Relaxed structures from a DFT study of iPrOH adsorbed on bare TiN(111), ending in Ti

They can include metastable forms and reference structures, such as a clean host or a free molecule. Learned potentials proposed many of the starting structures, and made any amorphous part.

A slab (C3H8N36O13Ti48, net moment 3.2 μB), relaxed in vdW-DF2 with the first 48 atoms held:
108
Lattice="10.6041 0 0 -5.3021 9.1834 0 0 0 29.7192" pbc="T T F"
O 1.768 0 5.124
O 7.069 0 5.124
O -0.883 1.531 5.124
O 4.418 1.531 5.124
O 1.768 3.061 5.124
O 7.069 3.061 5.124
O -0.883 4.592 5.124
O 4.418 4.592 5.124
O -3.535 6.122 5.124
O 1.768 6.122 5.124
O -0.883 7.653 5.124
O 4.418 7.653 5.124
Ti 3.534 0 6.098
Ti 8.837 0 6.098
Ti 0.883 1.531 6.098
Ti 6.186 1.531 6.098
Ti -1.768 3.061 6.098
Ti 3.534 3.061 6.098
Ti 0.883 4.592 6.098
Ti 6.186 4.592 6.098
Ti -1.768 6.122 6.098
Ti 3.534 6.122 6.098
Ti -4.418 7.653 6.098
Ti 0.883 7.653 6.098
N 0 0 7.348
N 5.302 0 7.348
N 2.651 1.531 7.348
N 7.953 1.531 7.348
N 0 3.061 7.348
N 5.302 3.061 7.348
N -2.651 4.592 7.348
N 2.651 4.592 7.348
N 0 6.122 7.348
N 5.302 6.122 7.348
N -2.651 7.653 7.348
N 2.651 7.653 7.348
Ti 1.768 0 8.597
Ti 7.069 0 8.597
Ti -0.883 1.531 8.597
Ti 4.418 1.531 8.597
Ti 1.768 3.061 8.597
Ti 7.069 3.061 8.597
Ti -0.883 4.592 8.597
Ti 4.418 4.592 8.597
Ti -3.535 6.122 8.597
Ti 1.768 6.122 8.597
Ti -0.883 7.653 8.597
Ti 4.418 7.653 8.597
N 3.534 0.003 9.86
N 8.842 0.003 9.865
N 0.884 1.53 9.866
N 6.188 1.533 9.861
N -1.765 3.062 9.86
N 3.535 3.063 9.862
N 0.884 4.593 9.861
N 6.186 4.595 9.861
N -1.766 6.126 9.861
N 3.536 6.125 9.859
N -4.419 7.658 9.866
N 0.886 7.655 9.861
Ti -0.001 0.004 11.142
Ti 2.645 1.533 11.135
Ti 7.958 1.525 11.13
Ti 0.004 3.057 11.132
Ti 5.301 3.063 11.131
Ti -2.65 4.591 11.126
Ti 2.657 4.597 11.129
Ti 0.002 6.129 11.136
Ti 5.305 6.123 11.129
Ti -2.658 7.651 11.127
Ti 2.651 7.658 11.118
Ti -0.001 9.181 11.125
N 1.777 0.006 12.408
N 7.06 0.009 12.385
N -0.88 1.548 12.405
N 4.421 1.538 12.387
N 1.773 3.069 12.391
N 7.067 3.07 12.388
N -0.882 4.599 12.388
N 4.424 4.582 12.39
N -3.524 6.116 12.387
N 1.763 6.12 12.391
N -0.886 7.654 12.386
N 4.422 7.652 12.397
Ti 3.581 0.005 13.508
Ti 6.198 1.543 13.513
Ti -1.78 3.092 13.508
Ti 3.524 3.061 13.522
Ti 0.878 4.571 13.519
Ti 6.179 4.622 13.518
Ti -1.769 6.146 13.517
Ti 3.518 6.117 13.508
Ti -4.416 7.675 13.546
Ti 0.92 7.668 13.523
Ti 3.553 9.178 13.549
Ti 0.865 1.517 13.564
H 2.663 7.643 14.526
O -5.265 9.179 14.868
C 5.272 9.041 16.371
H 8.661 0.895 16.514
H 4.826 8.055 16.532
H -3.292 8.295 16.526
H 1.856 0.862 16.773
H -0.529 1.937 16.764
C 9.663 0.941 16.949
C -3.921 9.078 16.956
H 9.573 0.797 18.029
H -3.974 8.917 18.036
